Relaxed structures: HfNb on amorphous SiO2

The learned potential PET-MAD made the oxide and the electrode by melting and quenching. DFT then relaxed the atoms toward forces of 0.1 eV/Å.

A periodic stack of oxide and electrode (Hf30Nb30O68Si34), relaxed in r2SCAN:
162
Lattice="10.5 0 0 0 10.5 0 0 0 26.0659" pbc="T T T"
O 3.693 7.87 0.034
Si 5.286 1.456 0.168
Si 2.092 7.58 0.166
O 3.959 2.349 0.313
O 1.618 6.023 0.282
O 4.841 10.394 0.343
O 8.12 3.72 0.413
O 6.225 8.177 0.475
O 8.511 9.486 0.734
Si 4.764 8.827 0.79
Si 2.632 2.936 0.985
O 6.459 1.777 1.242
O 1.633 8.646 1.3
Si 7.538 8.368 1.394
O 8.444 7.006 1.521
Si 7.816 2.614 1.583
O 9.093 1.609 1.763
O 1.951 1.802 1.894
O 3.06 4.15 1.972
O 4.472 8.716 2.39
Si 1.424 9.175 2.834
O 10.406 9.789 2.752
O 7.002 8.579 2.916
Si 9.64 0.711 3.026
O 7.491 3.316 3.026
Si 8.684 6.411 2.983
O 9.748 5.133 3.067
Si 1.793 1.523 3.485
Si 3.495 4.039 3.515
O 2.263 10.433 3.519
O 4.957 3.396 3.615
O 1.783 7.795 3.636
Si 5.519 8.864 3.639
O 0.219 1.62 3.845
O 7.343 6.032 3.812
O 8.363 0.393 3.909
O 5.704 10.43 4.012
O 3.442 5.56 4.093
O 2.487 2.879 4.23
O 9.56 7.205 4.182
Si 6.427 3.266 4.253
Si 10.152 5.702 4.57
Si 2.381 6.676 4.64
Si 7.038 0.414 4.796
O 5.071 8.033 4.933
O 1.168 5.61 5.017
O 6.681 1.952 5.148
O 6.496 4.393 5.45
Si 7.49 5.682 5.418
O 9.076 5.041 5.639
O 2.818 7.473 5.964
O 7.314 9.976 6.076
O 7.384 6.928 6.404
Si 4.47 7.892 6.614
Hf 2.095 3.472 6.682
Hf 8.516 8.689 7.286
Nb 3.307 1.022 7.626
Hf 5.064 3.395 7.639
Hf 1.798 8.582 7.638
Hf 9.681 4.096 7.669
Nb 6.092 0.143 7.755
Hf 0.481 1.186 7.972
Hf 6.384 6.445 8.336
Nb 3.479 5.861 8.742
Nb 4.317 9.024 8.92
Nb 1.094 5.734 8.994
Nb 8.191 1.192 9.074
Nb 7.533 3.901 9.329
Hf 2.522 3.098 9.559
Nb 9.132 6.632 9.592
Hf 10.201 9.287 9.77
Nb 5.276 1.473 9.918
Hf 7.077 8.879 9.967
Hf 2.248 0.351 10.329
Nb 5.205 4.4 10.414
Nb 9.998 4.085 10.696
Hf 2.245 7.847 10.78
Nb 9.928 1.436 11.059
Nb 4.949 7.087 11.145
Nb 7.595 5.941 11.555
Nb 7.374 0.362 11.789
Hf 2.736 5.03 11.859
Nb 7.279 2.886 11.961
Hf 4.48 9.882 12.015
Nb 4.343 2.367 12.3
Hf 0.076 6.468 12.32
Nb 8.863 8.648 12.469
Nb 0.757 9.793 12.492
Hf 1.399 2.484 12.766
Nb 5.566 5.29 13.203
Hf 6.341 8.193 13.506
Nb 9.419 3.913 13.564
Hf 3.261 7.442 13.77
Hf 9.316 0.928 14.175
Hf 6.088 0.743 14.329
Hf 2.761 0.254 14.367
Nb 8.537 6.29 14.591
Nb 0.488 8.351 14.726
Hf 3.57 3.891 14.818
Nb 0.946 5.219 14.84
Hf 6.681 3.498 15.155
Nb 0.993 2.221 15.658
Nb 5.861 6.422 15.777
Hf 8.078 8.934 15.815
Nb 4.859 9.177 15.891
Nb 3.068 6.425 16.37
Hf 9.263 4.138 16.481
Hf 4.181 1.611 16.59
Nb 0.019 10.224 16.646
Hf 7.74 1.276 16.756
Nb 2.512 9.161 16.778
Hf 0.059 7.064 16.992
Hf 1.82 4.136 17.389
Hf 4.918 4.409 17.513
O 4.556 4.695 20.004
O 3.077 9.858 19.956
O 3.125 2.218 20.111
O 7.661 0.526 20.219
O 4.79 7.501 20.219
O 9.729 9.24 20.49
O 5.653 2.405 20.593
Si 4.291 8.999 20.674
O 5.393 10.198 20.738
Si 2.714 0.771 20.75
Si 4.257 3.213 20.751
O 1.108 0.742 20.902
Si 6.316 1.003 21.012
Si 4.748 6.058 20.99
Si 8.395 9.926 21.173
Si 0.161 10.119 21.545
O 6.06 5.666 21.919
O 7.33 8.948 21.921
O 3.455 6.041 21.98
O 3.469 0.764 22.221
O 3.778 8.728 22.203
O 9.335 0.262 22.263
O 3.773 3.541 22.27
O 6.845 1.246 22.533
O 0.951 9.224 22.614
Si 3.446 4.893 23.139
Si 3.868 10.004 23.201
Si 6.679 8.84 23.428
Si 6.112 5.852 23.572
O 5.983 7.439 23.715
O 5.427 9.892 23.724
O 8.174 3.116 23.881
O 2.042 4.926 23.929
Si 7.257 1.787 23.997
O 4.739 5.144 24.118
Si 1.209 9.378 24.201
O 8.01 8.917 24.346
O 2.698 10.065 24.344
O 7.417 5.418 24.442
O 5.849 1.946 24.789
O 1.367 7.916 24.826
O 8.148 0.865 24.978
Si 8.474 4.282 24.977
O 10.028 4.82 24.98
O 10.435 10.059 24.956
Si 1.14 4.849 25.296
Si 8.839 9.953 25.269
O 1.552 3.443 25.979

A periodic stack of oxide and electrode (Hf30Nb30O68Si34), relaxed in r2SCAN:
162
Lattice="10.5 0 0 0 10.5 0 0 0 26.7202" pbc="T T T"
O 3.425 0.227 0.105
O 0.858 5.837 0.121
O 2.227 3.601 0.72
O 4.938 8.696 0.889
Si 6.341 7.921 1.013
O 9.588 7.583 1.237
Si 3.905 9.842 1.353
Si 0.055 6.305 1.452
O 7.458 8.981 1.478
O 9.686 4.996 1.883
O 2.62 9.011 1.921
O 1.233 1.385 2.034
O 6.176 6.74 2.147
O 9.685 10.126 2.146
Si 2.015 2.831 2.155
Si 8.889 8.718 2.176
O 4.61 0.387 2.366
O 1.092 6.853 2.585
O 9.44 2.321 2.724
Si 10.347 0.948 2.8
O 3.633 6.699 2.829
Si 2.389 7.745 2.913
O 3.388 2.579 2.954
Si 9.961 3.851 3.006
O 1.083 3.757 3.11
Si 5.118 7.051 3.332
Si 4.238 1.354 3.606
O 8.646 8.128 3.676
O 5.239 8.668 3.741
O 0.123 0.517 4.348
O 9.327 4.423 4.338
O 5.489 2.045 4.366
O 2.309 8.399 4.392
O 3.388 0.434 4.654
O 5.384 6.631 4.907
O 6.88 4.207 5.348
Si 8.473 8.008 5.296
Si 5.498 8.249 5.322
Si 2.889 9.565 5.365
Si 6.336 2.665 5.612
Si 8.392 4.792 5.584
O 8.51 6.424 5.744
O 7.718 1.791 5.761
O 7.004 8.584 5.788
Si 0.059 10.339 5.823
O 9.625 8.996 5.893
O 4.219 8.888 6.157
O 1.595 9.959 6.273
O 9.991 0.994 6.846
O 9.041 3.841 6.785
O 5.463 2.601 6.995
Si 8.705 2.103 7.08
Hf 3.782 3.229 8.243
Nb 1.125 5.266 8.774
Hf 6.646 1.987 8.933
Nb 9.267 3.99 9.013
Hf 4.033 7.936 9.026
Hf 10.052 1.161 9.355
Hf 5.856 5.122 9.408
Hf 3.059 0.398 9.702
Nb 8.74 6.457 9.892
Hf 1.052 8.053 9.995
Nb 1.601 2.839 10.29
Nb 3.052 5.514 10.375
Nb 4.743 2.771 10.755
Nb 5.649 10.23 10.753
Hf 8.702 9.199 10.935
Nb 5.943 7.46 10.976
Nb 7.904 1.218 11.4
Hf 0.219 5.328 11.444
Hf 7.693 4.101 11.594
Nb 0.871 0.013 11.731
Nb 3.34 8.605 11.695
Hf 5.034 5.069 12.434
Nb 3.482 0.828 12.532
Hf 10.112 2.518 12.579
Nb 2.471 3.442 12.74
Nb 7.83 6.842 12.665
Hf 0.032 8.051 13.024
Hf 6.022 9.445 13.443
Hf 6.096 2.03 13.533
Hf 2.294 6.207 13.522
Nb 9.006 10.39 13.738
Nb 9.575 5.296 14.002
Nb 5.136 6.928 14.491
Hf 2.634 8.997 14.508
Hf 1.19 1.197 14.827
Hf 6.977 4.759 14.887
Hf 3.889 3.979 15.203
Nb 4.069 0.82 15.437
Nb 8.782 2.334 15.429
Nb 0.993 4.16 15.378
Hf 7.961 7.787 15.449
Nb 0.501 7.224 15.902
Nb 6.981 10.485 16.01
Nb 3.136 6.658 16.55
Nb 5.119 8.642 16.477
Hf 9.922 9.978 16.598
Hf 5.861 2.497 16.658
Nb 9.222 5.398 16.827
Nb 2.386 9.588 17.346
Hf 2.755 2.219 17.495
Nb 10.475 2.401 17.459
Nb 6.265 6.104 17.491
Nb 7.823 3.832 18.081
Hf 1.382 5.102 18.076
Hf 8.05 1.028 18.339
Nb 0.9 7.906 18.436
Hf 4.93 0.182 18.507
Hf 4.357 4.41 18.592
Hf 7.244 8.552 18.591
Hf 4.103 7.582 19.111
O 0.214 3.251 19.724
Si 7.073 5.779 19.949
Si 3.464 2.204 20.138
O 5.449 9.078 20.205
O 8.213 4.378 20.347
O 3.731 5.861 20.286
O 8.123 7.05 20.558
O 10.415 8.372 20.599
O 4.423 0.858 20.684
O 4.457 3.486 20.789
Si 9.755 4.197 20.758
O 0.014 0.689 20.879
Si 0.624 2.194 21.018
O 10.402 5.671 20.994
Si 9.601 7.06 21.234
O 2.199 2.166 21.286
O 6.106 5.522 21.323
Si 4.566 5.009 21.402
Si 4.877 9.99 21.444
Si 10.392 9.738 21.572
O 10.178 3.169 21.972
O 3.659 9.129 22.088
O 8.9 9.633 22.262
O 1.1 9.456 22.611
O 5.915 10.412 22.623
O 3.917 5.103 22.875
O 9.564 7.283 22.862
Si 2.486 8.832 23.172
O 2.431 7.237 23.489
Si 8.656 8.506 23.451
O 7.215 7.809 23.71
O 10.014 1.359 23.87
Si 3.447 6.088 24.067
Si 5.907 0.234 24.22
O 2.828 9.582 24.55
O 7.362 0.872 24.641
O 4.574 1.101 24.606
O 4.791 6.866 24.563
O 9.078 9.39 24.766
Si 8.952 0.531 24.856
Si 6.075 7.787 24.876
O 5.684 9.35 25.029
O 1.916 1.454 25.116
Si 0.38 1.955 25.169
O 2.736 5.164 25.215
Si 3.196 0.48 25.265
O 0.537 3.554 25.443
O 9.763 1.179 26.165
Si 1.61 4.531 26.224
O 6.69 7.281 26.289

A periodic stack of oxide and electrode (Hf30Nb30O68Si34), relaxed in r2SCAN:
162
Lattice="10.5 0 0 0 10.5 0 0 0 27.0922" pbc="T T T"
O 0.735 1.609 0.112
O 1.055 5.193 0.507
Si 1.304 9.135 0.579
Si 10.487 6.424 0.677
Si 3.921 2.71 1.032
O 3.557 4.306 0.958
O 0.875 7.696 1.135
O 5.662 8.272 1.139
Si 1.278 1.315 1.624
O 5.357 2.387 1.74
O 9.301 6.3 1.784
O 1.433 10.204 1.787
O 2.721 1.995 1.864
O 6.614 0.031 2.208
Si 6.197 8.979 2.498
O 0.166 1.849 2.667
Si 6.138 1.464 2.85
O 7.503 8.082 2.922
Si 8.608 6.92 3.113
O 5.012 9.053 3.636
O 7.384 2.132 3.653
O 7.956 5.653 3.912
O 5.054 1.133 4.003
O 9.98 3.938 4.123
O 9.815 7.493 4.062
Si 0.035 2.409 4.168
Si 4.631 10.247 4.709
O 1.497 2.277 4.827
Si 8.776 4.684 4.91
O 3.082 0.098 5.134
O 9.498 1.635 5.165
O 3.821 5.001 5.153
O 1.475 6.457 5.22
Si 7.802 1.866 5.299
Si 10.464 6.973 5.438
O 7.829 3.64 5.715
Si 2.449 1.44 5.826
Si 2.909 6.16 5.909
O 9.524 5.691 5.995
O 5.41 9.911 6.095
O 3.585 2.52 6.286
O 3.676 7.493 6.282
Si 3.883 4.076 6.521
O 10.288 7.931 6.714
O 1.592 1.005 7.134
O 2.774 5.126 7.265
Hf 6.901 0.335 7.386
Si 9.051 9.153 7.439
O 5.177 4.274 7.473
Hf 4.596 8.678 7.653
Hf 10.034 1.207 7.797
Hf 7.079 3.356 7.84
Hf 9.394 6.352 8.27
Hf 2.484 0.072 8.915
Hf 4.596 5.408 9.32
Hf 1.991 7.398 9.342
Hf 7.291 8.33 9.375
Nb 9.085 3.543 9.592
Nb 5.378 0.22 9.791
Hf 10.173 9.399 9.773
Nb 7.441 5.637 10.265
Nb 8.013 0.826 10.387
Hf 1.161 4.205 10.617
Nb 4.622 8.081 10.557
Nb 0.259 1.353 10.702
Hf 6.164 3.055 10.911
Nb 3.108 1.698 11.099
Hf 10.203 6.81 11.293
Nb 2.177 9.218 11.596
Hf 2.796 6.264 11.957
Hf 8.867 4.111 12.307
Nb 7.013 9.032 12.41
Nb 5.187 0.692 12.475
Hf 5.734 6.031 12.513
Hf 10.055 9.741 12.67
Nb 3.507 3.495 12.883
Hf 0.724 2.427 13.219
Nb 4.249 8.464 13.426
Hf 8.073 1.284 13.553
Nb 8.478 6.687 13.626
Nb 6.463 3.488 13.736
Nb 0.751 5.281 13.858
Hf 2.693 0.403 14.137
Nb 1.217 7.915 14.476
Hf 3.753 5.723 14.939
Nb 8.746 9.346 14.895
Nb 5.576 0.049 15.207
Nb 4.54 2.504 15.291
Nb 9.432 3.841 15.323
Hf 6.218 7.842 15.429
Nb 0.214 0.577 15.646
Hf 1.739 3.185 15.905
Hf 6.742 5.107 16.005
Nb 3.166 8.629 16.11
Hf 9.317 6.88 16.154
Nb 7.581 2.316 16.431
Hf 1.526 6.051 16.875
Nb 2.971 0.798 17.012
Nb 7.821 10.094 17.186
Nb 4.046 4.028 17.505
Hf 0.279 9.074 17.667
Nb 4.662 6.387 17.753
Nb 5.587 1.602 17.939
Nb 8.995 4.73 17.935
Hf 5.043 9.319 17.987
Hf 9.97 1.9 18.093
Nb 7.347 7.134 18.117
Hf 6.521 4.184 18.933
Si 8.583 10.098 19.493
O 6.268 2.292 19.936
O 9.974 2.798 19.915
O 10.207 9.445 19.98
O 8.073 0.459 20.846
O 0.147 7.004 20.974
O 5.499 0.007 21.09
Si 6.639 1.207 21.071
O 0.988 4.483 21.27
Si 10.381 3.268 21.382
Si 10.462 8.576 21.358
Si 0.905 5.938 21.954
O 3.922 8.707 22.238
O 9.104 8.774 22.177
O 1.281 8.971 22.239
O 0.528 2.074 22.304
O 9.148 3.898 22.301
O 2.356 6.576 22.296
Si 5.199 9.652 22.448
O 6.577 1.927 22.542
Si 2.547 8.104 22.821
O 6.506 8.75 22.791
O 0.06 5.811 23.348
Si 8.024 8.864 23.349
O 4.907 0.246 23.623
Si 9.583 4.562 23.741
Si 5.687 1.666 23.876
Si 0.741 2.113 23.913
O 4.693 2.902 24.202
O 8.157 10.255 24.154
O 2.3 2.101 24.301
O 8.351 7.665 24.349
O 2.591 8.083 24.439
O 10.457 3.42 24.502
O 0.168 0.818 24.678
O 8.4 5.108 24.712
O 6.563 1.48 25.225
Si 3.398 2.868 25.184
Si 8.38 6.551 25.489
Si 7.593 0.296 25.575
O 2.724 4.284 25.588
O 4.902 8.144 25.697
Si 3.312 7.962 25.879
Si 10.333 0.649 26.242
O 9.743 6.638 26.354
O 7.096 6.858 26.448
O 6.983 9.543 26.381
O 8.766 0.946 26.467
O 3.861 2.159 26.585
O 3.079 6.568 26.648
Si 6.174 8.186 26.693
O 0.13 9.617 26.663
O 2.705 9.095 26.863
Si 2.58 5.086 26.996

A periodic stack of oxide and electrode (Hf30Nb30O68Si34), relaxed in r2SCAN:
162
Lattice="10.5 0 0 0 10.5 0 0 0 26.1631" pbc="T T T"
O 3.773 8.822 0.132
Si 7.786 4.158 0.154
O 0.478 3.078 0.445
Si 4.894 5.354 0.369
O 2.94 2.155 0.644
O 9.035 4.918 0.852
O 7.461 2.871 1.065
O 1.105 5.489 1.236
O 4.466 4.136 1.336
Si 10.47 4.342 1.325
O 4.691 6.654 1.314
O 8.407 8.633 1.369
Si 3.854 8.008 1.561
Si 3.961 2.685 1.775
O 5.279 1.736 1.92
O 2.325 7.698 1.993
Si 6.676 2.41 2.375
Si 1.256 6.593 2.412
O 10.295 7.237 2.663
Si 9.328 8.526 2.712
O 10.279 9.837 2.729
O 4.53 8.828 2.766
O 10.325 4.003 2.924
O 7.614 1.337 3.161
O 3.355 2.786 3.267
O 6.437 3.656 3.426
O 1.838 0.766 3.671
O 1.671 5.723 3.731
Si 0.465 0.007 4.031
O 8.434 8.465 4.061
Si 0.711 4.494 4.204
Si 2.506 2.047 4.428
Si 4.753 8.751 4.374
O 9.942 1.2 4.511
Si 8.393 1.483 4.563
O 6.028 7.791 4.732
O 1.379 3.164 4.824
O 5.172 10.271 4.817
Si 6.643 3.551 5.038
O 8.246 3.018 5.166
O 3.486 8.194 5.169
O 0.586 9.47 5.225
Si 7.537 7.908 5.293
O 5.733 2.294 5.534
O 10.455 5.012 5.54
O 7.599 0.566 5.647
Si 5.933 0.724 5.849
O 3.117 1.66 5.853
O 6.415 4.804 5.961
O 8.151 6.573 5.976
O 7.452 8.806 6.69
Si 3.153 7.806 6.831
Hf 9.925 3.341 6.882
Hf 0.844 6.185 7.057
Si 7.334 5.547 7.227
Hf 0.619 9.651 7.202
O 5.82 0.279 7.398
Hf 2.448 1.719 7.757
Hf 8.058 0.209 8.043
Hf 5.68 8.396 7.984
Hf 8.839 7.743 8.114
Nb 3.76 5.883 8.585
Nb 2.755 9.399 8.804
Nb 9.524 5.056 8.918
Hf 7.073 3.245 8.955
Nb 10.066 1.996 9.337
Hf 5.152 0.599 9.483
Nb 6.419 6.107 9.595
Nb 1.603 3.94 9.728
Nb 4.137 3.187 9.838
Hf 1.406 7.069 9.85
Nb 10.117 9.802 9.947
Nb 7.251 9.06 10.413
Hf 2.218 0.596 10.877
Hf 4.415 8.447 10.89
Nb 9.211 7.177 10.975
Nb 8.694 4.254 11.134
Hf 7.761 1.309 11.194
Hf 3.633 5.666 11.595
Hf 5.932 3.593 12.099
Nb 0.098 2.119 12.154
Nb 6.572 6.571 12.195
Nb 0.866 5.225 12.432
Nb 1.649 8.095 12.379
Nb 9.799 9.905 12.393
Hf 2.919 2.881 12.685
Nb 5.151 0.605 12.785
Nb 7.107 9.028 13.196
Nb 9.327 6.849 13.477
Hf 8.782 3.77 13.734
Nb 2.401 10.141 13.707
Hf 4.521 7.934 13.932
Hf 7.929 0.893 14.432
Nb 6.647 5.692 14.512
Nb 4.022 4.926 14.706
Nb 0.288 1.486 14.943
Nb 5.717 2.769 14.891
Hf 10.165 9.129 14.939
Nb 1.252 3.99 15.101
Hf 1.863 7.012 15.239
Nb 3.091 1.739 15.304
Hf 5.317 10.39 15.668
Nb 9.564 5.957 15.889
Hf 7.555 8.058 16.126
Hf 8.804 3.212 16.524
Hf 2.054 9.819 16.613
Hf 4.599 6.943 16.732
Nb 6.56 4.967 16.979
Hf 9.453 0.296 17.214
Hf 3.963 3.381 17.345
Nb 10.472 7.943 17.457
Nb 1.351 2.169 17.565
Hf 1.272 5.328 18.058
Hf 8.775 6.042 18.634
O 5.452 4.12 18.677
Si 9.963 3.59 18.837
O 2.897 2.549 19.094
O 2.439 5.026 19.69
Si 5.777 3.902 20.245
O 9.334 3.394 20.415
Si 2.852 3.603 20.353
O 6.778 2.631 20.455
O 6.518 5.262 20.834
O 8.797 0.828 20.854
O 8.579 6.873 20.922
Si 8.267 2.37 21.03
O 4.372 3.673 20.997
O 10.41 9.133 21.026
O 1.893 3.09 21.598
Si 9.518 7.958 21.761
Si 7.396 6.115 21.865
Si 9.533 10.309 21.855
O 8.537 9.122 22.435
O 8.247 2.607 22.626
O 6.657 7.309 22.658
O 10.277 7.114 22.902
Si 1.558 3.777 23.027
O 2.452 5.142 22.987
O 8.125 5.212 22.954
O 10.296 0.487 23.123
O 10.458 3.992 23.23
Si 8.865 3.852 23.433
O 3.227 7.519 23.919
O 5.176 9.294 23.864
Si 6.403 8.178 24.001
Si 2.754 6.016 24.302
O 0.942 8.952 24.342
O 2.056 3.071 24.409
Si 0.304 7.459 24.413
Si 0.246 10.394 24.594
Si 4.27 8.329 24.837
O 8.376 3.601 24.934
O 1.286 6.306 24.93
O 7.521 8.815 24.928
O 5.519 7.256 25.034
O 1.271 0.857 25.332
O 3.794 5.316 25.319
O 9.622 7.498 25.507
O 9.526 10.165 25.634
Si 1.687 2.334 25.803
Si 8.741 8.784 25.956
O 6.458 5.064 26.147

A periodic stack of oxide and electrode (Hf30Nb30O68Si34), relaxed in r2SCAN:
162
Lattice="10.5 0 0 0 10.5 0 0 0 27.0383" pbc="T T T"
Si 0.405 0.092 0.065
Si 0.454 5.587 0.213
O 5.531 4.024 0.301
O 4.697 7.124 0.608
O 7.164 9.427 0.654
O 0.941 1.48 0.759
Si 10.463 2.787 0.899
O 0.751 9.351 1.039
O 0.538 4.265 1.152
O 0.145 6.814 1.218
Si 5.529 4.582 1.801
Si 0.961 8.008 1.917
O 6.833 5.616 1.982
Si 3.932 6.838 1.991
O 2.482 7.494 2.01
O 9.362 2.551 2.084
O 4.07 5.226 2.143
Si 7.598 9.527 2.203
O 9.112 9.982 2.498
O 6.657 0.049 3.046
O 7.371 8.12 2.984
O 6.023 3.766 3.171
O 4.756 7.526 3.192
O 0.433 8.369 3.405
Si 7.135 4.967 3.482
O 0.765 0.516 3.636
Si 9.413 3.003 3.655
Si 10.206 9.79 3.706
O 8.605 4.417 3.826
Si 6.176 7.581 3.911
O 0.503 3.099 4.056
O 6.684 6.163 4.527
Si 6.35 0.061 4.626
Si 1.071 1.708 4.705
O 8.753 1.924 4.652
O 5.098 1.034 4.763
O 2.639 1.678 4.987
O 5.856 8.872 5.008
O 9.582 9.851 5.188
O 7.395 0.288 5.774
Si 3.858 1.003 5.784
Si 9.012 0.776 5.879
O 0.241 1.466 6.09
O 4.009 7.284 6.169
O 3.758 9.928 6.207
Si 4.76 8.655 6.41
O 4.083 1.902 7.095
O 9.002 0.898 7.567
O 5.793 8.607 7.649
Hf 3.713 6.239 7.916
Hf 8.663 5.082 8.163
Hf 0.33 1.993 8.291
Si 5.404 1.563 8.443
Hf 1.053 8.19 8.401
Hf 3.268 3.263 8.502
Nb 5.962 4.214 8.493
Nb 6.329 6.839 9.069
Nb 9.561 9.877 9.132
Hf 7.942 1.989 9.249
Nb 1.475 5.663 9.415
Hf 5.674 9.68 9.468
Hf 2.515 0.231 9.874
Nb 9.03 7.048 10.141
Hf 9.964 3.999 10.478
Hf 3.367 7.951 10.55
Nb 7.175 4.699 10.815
Hf 4.259 5.141 10.912
Nb 10.275 1.083 11.056
Hf 5.35 2.199 11.051
Hf 2.158 2.896 11.119
Nb 0.605 8.614 11.108
Hf 7.808 10.206 11.593
Nb 1.165 5.916 11.969
Hf 6.329 7.407 12.003
Nb 8.213 2.69 12.368
Nb 4.885 9.998 12.463
Hf 1.805 0.19 12.938
Hf 8.822 5.758 12.893
Nb 0.569 3.224 13.293
Nb 6.024 4.554 13.379
Hf 2.772 7.82 13.528
Nb 9.876 8.61 13.533
Hf 3.935 2.361 13.755
Nb 2.99 4.959 13.862
Nb 6.548 1.703 14.124
Nb 9.536 0.789 14.274
Hf 7.128 9.435 14.509
Nb 5.304 6.939 14.82
Hf 0.563 6.183 14.896
Nb 4.012 9.882 15.018
Hf 9.249 3.493 15.345
Nb 1.093 9.245 15.539
Nb 1.868 1.756 15.566
Hf 8.067 6.658 15.668
Nb 6.554 4.013 16.069
Nb 3.95 4.182 16.327
Nb 3.227 7.057 16.537
Nb 4.9 1.284 16.571
Nb 9.191 9.233 16.651
Hf 7.715 1.185 16.776
Nb 1.278 4.349 16.809
Nb 10.484 1.179 17.189
Hf 6.024 8.819 17.218
Nb 2.765 9.835 17.37
Nb 5.94 6.077 17.685
Hf 0.555 7.022 17.924
Hf 8.674 4.567 18.078
Si 8.244 7.334 18.278
Hf 2.575 2.389 18.391
Hf 5.63 3.208 18.62
Hf 3.178 5.312 18.985
O 1.149 1.711 19.676
O 1.531 6.611 19.71
O 7.624 3.876 19.799
O 5.448 5.165 19.846
Si 6.759 4.817 20.821
Si 0.98 1.306 21.212
Si 1.337 6.411 21.293
O 9.975 0.619 21.381
O 7.649 6.035 21.416
O 1.98 0.034 21.534
O 2.333 5.085 21.517
O 9.02 8.295 21.636
O 10.34 6.045 21.782
O 1.879 7.79 21.952
O 6.25 3.929 22.1
O 1.38 2.625 22.201
Si 8.905 6.747 22.154
Si 9.398 9.799 22.182
Si 1.705 9.296 22.536
Si 2.387 3.859 22.651
O 3.861 3.191 22.845
O 7.959 10.259 22.75
O 0.183 9.451 23.135
Si 5.45 3.101 23.233
O 6.096 1.588 23.349
O 8.696 6.504 23.755
O 2.715 9.462 23.781
Si 7.368 0.723 23.883
O 2.046 4.784 23.996
O 8.614 1.674 24.367
O 5.606 3.716 24.722
O 1.505 7.44 24.857
Si 2.319 6.009 25.048
O 3.899 6.429 25.138
Si 2.104 8.951 25.188
O 7.082 10.297 25.197
Si 8.545 6.334 25.364
O 5.824 8.174 25.623
O 1.127 10.118 25.733
O 7.383 5.256 25.78
O 8.316 7.857 25.921
Si 8.754 1.845 25.971
Si 6.514 3.902 26.045
O 9.876 5.724 26.055
Si 4.437 7.601 26.141
Si 7.141 8.962 26.125
O 3.31 8.763 26.241
O 7.335 2.529 26.396
O 9.835 2.938 26.439
O 1.912 5.559 26.546
O 9.338 0.461 26.686
